Relaxed point defects in BiKTe2 (C2/c)

Each is one defect in a periodic cell, named by the atoms that it adds and removes. Nearby atoms may have rearranged, and its site needn't be the most stable one. Unless it was free, the lattice is the bulk crystal's, which may come from another functional.

One Bi vacancy (Bi15K16Te32, net moment 0.5 μB), relaxed in r2SCAN:
63
Lattice="-9.4595 -10.1768 -0.2317 0 -20.3536 0 -18.2129 -10.1768 13.1337" pbc="T T T"
Te -8.216 -21.41 1.295
Te -8.101 -11.493 1.277
K -10.558 -24.038 1.437
Bi -10.453 -19.545 1.448
Te -3.688 -16.162 1.372
Te -3.625 -6.084 1.386
Te -10.568 -29.802 1.501
Bi -5.925 -24.648 1.536
Bi -6.067 -14.281 1.465
K -10.68 -13.748 1.484
K -5.758 -18.91 1.557
K -5.887 -8.802 1.56
Te -8.113 -26.504 1.722
Te -8.203 -16.268 1.687
Te -3.299 -11.136 1.82
Te -15.251 -24.329 4.428
Te -15.237 -14.17 4.476
Te -10.458 -9.054 4.536
Te -10.454 -19.221 4.613
K -12.751 -26.766 4.727
Bi -12.71 -21.053 4.728
K -12.744 -16.597 4.79
Bi -8.065 -15.95 4.822
Te -14.96 -29.444 4.909
K -8.013 -21.688 4.945
K -8.007 -11.515 4.932
Bi -12.668 -10.858 4.943
Bi -8.043 -5.802 4.883
Te -14.991 -19.257 4.967
Te -10.297 -24.324 5.086
Te -10.314 -14.114 5.089
Te -17.368 -26.641 7.784
Te -17.408 -16.342 7.817
Te -12.656 -21.491 7.891
Te -12.726 -11.205 7.883
Bi -19.684 -34.893 8.01
Bi -19.671 -24.859 8.031
K -19.638 -18.983 8.003
Bi -15.092 -29.766 8.146
K -19.68 -29.218 8.081
K -14.965 -24.124 8.061
Bi -14.867 -19.616 8.11
K -14.925 -13.94 8.08
Te -17.236 -31.675 8.322
Te -17.151 -21.41 8.321
Te -12.473 -26.55 8.404
Te -12.5 -16.44 8.402
Te -24.265 -19.37 11.008
Te -24.239 -29.448 11.083
K -21.863 -31.977 11.153
Te -19.578 -24.454 11.167
Te -19.615 -14.233 11.202
K -21.762 -21.759 11.396
K -17.09 -16.628 11.433
Bi -21.891 -16.033 11.362
Te -24.174 -34.582 11.484
K -17.163 -26.947 11.487
Bi -21.874 -26.229 11.466
Te -24.11 -24.326 11.466
Bi -17.042 -21.096 11.477
Te -19.318 -19.295 11.635
Bi -16.974 -11.16 11.614
Te -19.295 -29.734 11.87
